Relaxed surfaces of Ti2GaN (Cmcm)

Miller indices refer to the conventional cell with roughly a = 3.0 Å, b = 16.4 Å, c = 4.1 Å. A slab's termination, or an adsorbate's site, needn't be the most stable one. Unless it was free, the lattice is the bulk crystal's, which may come from another functional.

A (010) slab (4 Ga, 4 N and 8 Ti atoms), relaxed in r2SCAN:
16
Lattice="2.9964 0 0 0 4.1518 0 0 0 29.547" pbc="T T F"
Ga 0 1.038 7.335
Ti 1.498 3.114 8.424
N 0 3.114 9.91
Ti 0 1.038 10.087
Ti 1.498 3.114 11.335
N 1.498 1.038 11.495
Ti 0 1.038 12.991
Ga 1.498 3.114 14.063
Ga 1.498 1.038 15.484
Ti 0 3.114 16.556
N 1.498 3.114 18.052
Ti 1.498 1.038 18.212
Ti 0 3.114 19.46
N 0 1.038 19.637
Ti 1.498 1.038 21.123
Ga 0 3.114 22.212

A (001) slab (6 Ga, 6 N and 12 Ti atoms), relaxed in r2SCAN:
24
Lattice="2.9964 0 0 -1.4982 8.134 0 0 0 25.0796" pbc="T T F"
N 1.498 3.316 7.214
Ga 0 7.513 7.206
Ti 0 4.656 7.42
Ti 0 1.881 7.489
Ga 1.498 0.682 9.431
Ti 1.498 3.417 9.436
N 0 4.866 9.414
Ti 1.498 6.357 9.431
Ti 0 1.793 11.544
N 1.498 3.27 11.509
Ti 0 4.696 11.487
Ga 0 7.437 11.493
Ti 1.498 6.341 13.535
Ga 1.498 0.697 13.587
Ti 1.498 3.438 13.593
N 0 4.864 13.571
Ti 0 1.777 15.648
Ti 0 4.717 15.644
Ga 0 7.453 15.648
N 1.498 3.268 15.666
Ti 1.498 6.253 17.591
Ti 1.498 3.478 17.659
Ga 1.498 0.621 17.874
N 0 4.818 17.866

A (150) slab (10 Ga, 10 N and 20 Ti atoms), relaxed in r2SCAN:
40
Lattice="4.1518 0 0 0 11.0579 0 0 0 24.4791" pbc="T T F"
Ga 1.038 4.368 7.36
N 3.114 0.64 7.667
Ti 1.038 0.484 7.787
N 1.038 9.494 7.76
Ti 3.114 2.665 7.858
Ga 3.114 5.679 8.016
Ti 1.038 7.457 8.026
Ti 3.114 9.705 8
Ga 1.038 2.532 9.584
Ti 3.114 0.691 9.944
Ti 1.038 9.574 9.924
N 1.038 7.468 10.043
N 3.114 9.639 10.026
Ti 1.038 5.35 10.157
Ti 3.114 7.593 10.154
Ga 3.114 3.595 10.515
Ga 1.038 0.498 11.773
Ti 1.038 7.51 12.088
Ti 3.114 9.754 12.115
N 1.038 5.454 12.249
N 3.114 7.634 12.23
Ti 1.038 3.334 12.364
Ti 3.114 5.577 12.391
Ga 3.114 1.531 12.706
Ga 1.038 9.493 13.964
Ti 1.038 5.495 14.325
Ti 3.114 7.738 14.322
N 3.114 5.62 14.436
Ti 1.038 1.339 14.535
N 1.038 3.449 14.454
Ti 3.114 3.513 14.555
Ga 3.114 10.556 14.895
Ti 1.038 3.382 16.479
Ti 3.114 5.63 16.453
Ga 1.038 7.409 16.463
Ti 1.038 10.423 16.621
Ti 3.114 1.546 16.692
N 3.114 3.594 16.719
N 1.038 1.389 16.812
Ga 3.114 8.719 17.119

A (011) slab (12 Ga, 12 N and 24 Ti atoms), relaxed in r2SCAN:
48
Lattice="2.9964 0 0 0 16.7895 0 0 0 27.0793" pbc="T T F"
Ti 0 4.209 7.482
N 1.498 2.846 7.621
Ti 0 1.557 8.235
Ga 0 8.619 8.242
Ga 1.498 15.891 8.54
Ti 1.498 6.384 8.943
N 0 4.974 9.32
Ti 1.498 13.235 9.407
N 0 11.901 9.484
Ti 1.498 3.555 9.728
Ti 1.498 10.483 9.872
Ga 1.498 0.903 10.391
Ga 0 7.989 10.686
Ti 0 15.331 10.991
N 1.498 13.856 11.301
Ti 0 5.324 11.383
Ti 0 12.459 11.638
N 1.498 3.961 11.766
Ti 0 2.532 12.144
Ga 0 9.867 12.297
Ga 1.498 0.087 12.714
Ti 1.498 7.443 13.011
Ti 1.498 14.194 13.345
N 0 6.017 13.365
Ti 1.498 4.649 13.734
N 0 12.826 13.714
Ti 1.498 11.4 14.068
Ga 1.498 1.967 14.366
Ga 0 8.976 14.782
Ti 0 16.311 14.935
N 1.498 14.882 15.314
Ti 0 6.384 15.442
Ti 0 13.519 15.696
N 1.498 4.987 15.779
Ti 0 3.512 16.088
Ga 0 10.854 16.393
Ga 1.498 1.15 16.689
Ti 1.498 8.36 17.208
Ti 1.498 15.288 17.352
N 0 6.942 17.595
Ti 1.498 5.607 17.672
N 0 13.869 17.759
Ti 1.498 12.459 18.136
Ga 1.498 2.952 18.539
Ti 0 0.497 18.844
Ga 0 10.224 18.838
N 1.498 15.997 19.458
Ti 0 14.634 19.597
